Relaxed structures: Mg2AgGaSe4

In Mg2AgGaSe4, a fraction x of the Mg atoms was replaced by Ca. Every composition used one cell of 8 atoms with 2 of these sites, and the atoms and the lattice relaxed.

Mg2AgGaSe4 (I-42m), relaxed in SOGGA (VASP):
{"group": "I-42m", "cell": {"a": 5.937, "c": 11.333}, "sites": [["Ag", "2a", 0, 0, 0], ["Ga", "2b", 0, 0, 0.5], ["Mg", "4d", 0, 0.5, 0.25], ["Se", "8i", 0.2353, 0.2353, 0.6214]]}

Mg2AgGaSe4 (I-42m), relaxed in LDA (CP2K):
{"group": "I-42m", "cell": {"a": 5.923, "c": 11.314}, "sites": [["Ag", "2a", 0, 0, 0], ["Ga", "2b", 0, 0, 0.5], ["Mg", "4d", 0, 0.5, 0.25], ["Se", "8i", 0.236, 0.236, 0.6209]]}

CaMgAgGaSe4 (I-4), relaxed in PBEsol (our DFT code):
{"group": "I-4", "cell": {"a": 6.125, "c": 11.538}, "sites": [["Ag", "2a", 0, 0, 0], ["Ca", "2d", 0, 0.5, 0.75], ["Ga", "2b", 0, 0, 0.5], ["Mg", "2c", 0, 0.5, 0.25], ["Se", "8g", 0.2166, 0.7497, 0.3855]]}

CaMgAgGaSe4 (I-4), relaxed in r2SCAN (our DFT code):
{"group": "I-4", "cell": {"a": 6.22, "c": 11.429}, "sites": [["Ag", "2a", 0, 0, 0], ["Ca", "2d", 0, 0.5, 0.75], ["Ga", "2b", 0, 0, 0.5], ["Mg", "2c", 0, 0.5, 0.25], ["Se", "8g", 0.212, 0.7525, 0.3843]]}

CaMgAgGaSe4 (I-4), relaxed in SOGGA (VASP):
{"group": "I-4", "cell": {"a": 6.106, "c": 11.516}, "sites": [["Ag", "2a", 0, 0, 0], ["Ca", "2d", 0, 0.5, 0.75], ["Ga", "2b", 0, 0, 0.5], ["Mg", "2c", 0, 0.5, 0.25], ["Se", "8g", 0.2167, 0.7489, 0.3861]]}

CaMgAgGaSe4 (I-4), relaxed in LDA (CP2K):
{"group": "I-4", "cell": {"a": 6.081, "c": 11.473}, "sites": [["Ag", "2a", 0, 0, 0], ["Ca", "2d", 0, 0.5, 0.75], ["Ga", "2b", 0, 0, 0.5], ["Mg", "2c", 0, 0.5, 0.25], ["Se", "8g", 0.219, 0.75, 0.3858]]}

Ca2AgGaSe4 (I-42m), relaxed in PBEsol (our DFT code):
{"group": "I-42m", "cell": {"a": 6.173, "c": 12.218}, "sites": [["Ag", "2a", 0, 0, 0], ["Ca", "4d", 0, 0.5, 0.25], ["Ga", "2b", 0, 0, 0.5], ["Se", "8i", 0.2326, 0.2326, 0.608]]}

Ca2AgGaSe4 (I-42m), relaxed in LDA (CP2K):
{"group": "I-42m", "cell": {"a": 6.112, "c": 12.139}, "sites": [["Ag", "2a", 0, 0, 0], ["Ca", "4d", 0, 0.5, 0.25], ["Ga", "2b", 0, 0, 0.5], ["Se", "8i", 0.2336, 0.2336, 0.6083]]}
